Relaxed point defects in VMn4S5 (I4/m)

Each is one defect in a periodic cell, named by the atoms that it adds and removes. Nearby atoms may have rearranged, and its site needn't be the most stable one. Unless it was free, the lattice is the bulk crystal's, which may come from another functional.

One V vacancy (Mn32S40V7, net moment 2.2 μB), relaxed in r2SCAN+rVV10:
79
Lattice="0.0613 0.0312 10.2067 8.0644 -8.0701 -5.0795 8.0665 8.0711 -15.2368" pbc="T T T"
Mn 12.889 -1.675 -15.174
S 13.744 0.757 -15.233
S 12.099 4.003 -15.228
S 12.907 -1.657 -12.66
S 11.317 1.628 -12.719
V 12.122 4.026 -12.673
S 9.705 4.786 -12.703
Mn 10.493 -0.873 -12.635
Mn 13.783 0.826 -12.65
S 8.064 8.05 -12.558
S 12.089 -4.04 -10.152
Mn 11.36 1.615 -10.186
Mn 9.719 4.866 -10.186
Mn 13.003 -1.612 -10.072
S 10.461 -0.805 -10.12
S 13.692 0.81 -10.133
S 8.891 2.363 -10.126
Mn 6.461 3.162 -10.107
S 12.144 4.05 -10.118
S 7.303 5.691 -10.143
V 8.089 8.061 -10.134
S 9.705 -3.274 -7.663
S 8.115 8.073 -7.709
S 8.073 -0.014 -7.605
Mn 13.784 0.839 -7.646
S 11.342 1.645 -7.583
S 6.439 3.243 -7.601
V 12.152 4.042 -7.569
S 9.742 4.801 -7.61
S 12.938 -1.653 -7.546
Mn 10.519 -0.859 -7.549
Mn 8.883 2.386 -7.536
Mn 7.318 5.698 -7.544
S 8.883 -5.597 -5.07
Mn 9.689 -3.251 -5.118
S 7.265 -2.382 -5.092
V 8.089 -0.008 -5.054
S 5.685 0.787 -5.09
Mn 11.35 1.636 -5.074
Mn 9.708 4.945 -5.082
Mn 4.826 -1.654 -5.035
S 10.492 -0.805 -5.02
S 8.912 2.365 -5.017
Mn 6.488 3.234 -4.993
S 7.294 5.579 -5.04
Mn 8.859 -5.716 -2.566
Mn 7.294 -2.404 -2.573
Mn 5.659 0.842 -2.561
S 3.239 1.634 -2.563
Mn 7.336 5.712 -2.566
S 6.435 -4.819 -2.499
S 9.738 -3.261 -2.508
S 4.835 -1.663 -2.526
Mn 2.393 -0.857 -2.463
S 8.105 -0.003 -2.503
V 4.057 4.026 -2.516
Mn 8.92 2.396 -2.447
S 6.472 3.256 -2.447
S 8.874 -5.709 0.033
Mn 9.716 -3.181 -0.003
S 7.286 -2.381 0.017
S 2.485 -0.827 0.023
V 8.119 0.006 0.049
S 5.717 0.787 0.01
Mn 3.174 1.594 -0.037
S 4.088 4.021 0.042
Mn 6.459 -4.884 0.077
Mn 4.816 -1.634 0.077
Mn 7.319 -2.382 2.544
Mn 2.394 -0.844 2.541
Mn 5.684 0.855 2.525
S 3.27 1.64 2.55
S 6.473 -4.804 2.593
S 4.86 -1.646 2.61
V 4.087 4.042 2.588
Mn 8.903 -5.699 2.663
S 2.433 -0.775 5.124
Mn 3.289 1.657 5.064
Mn 6.53 -4.932 5.18
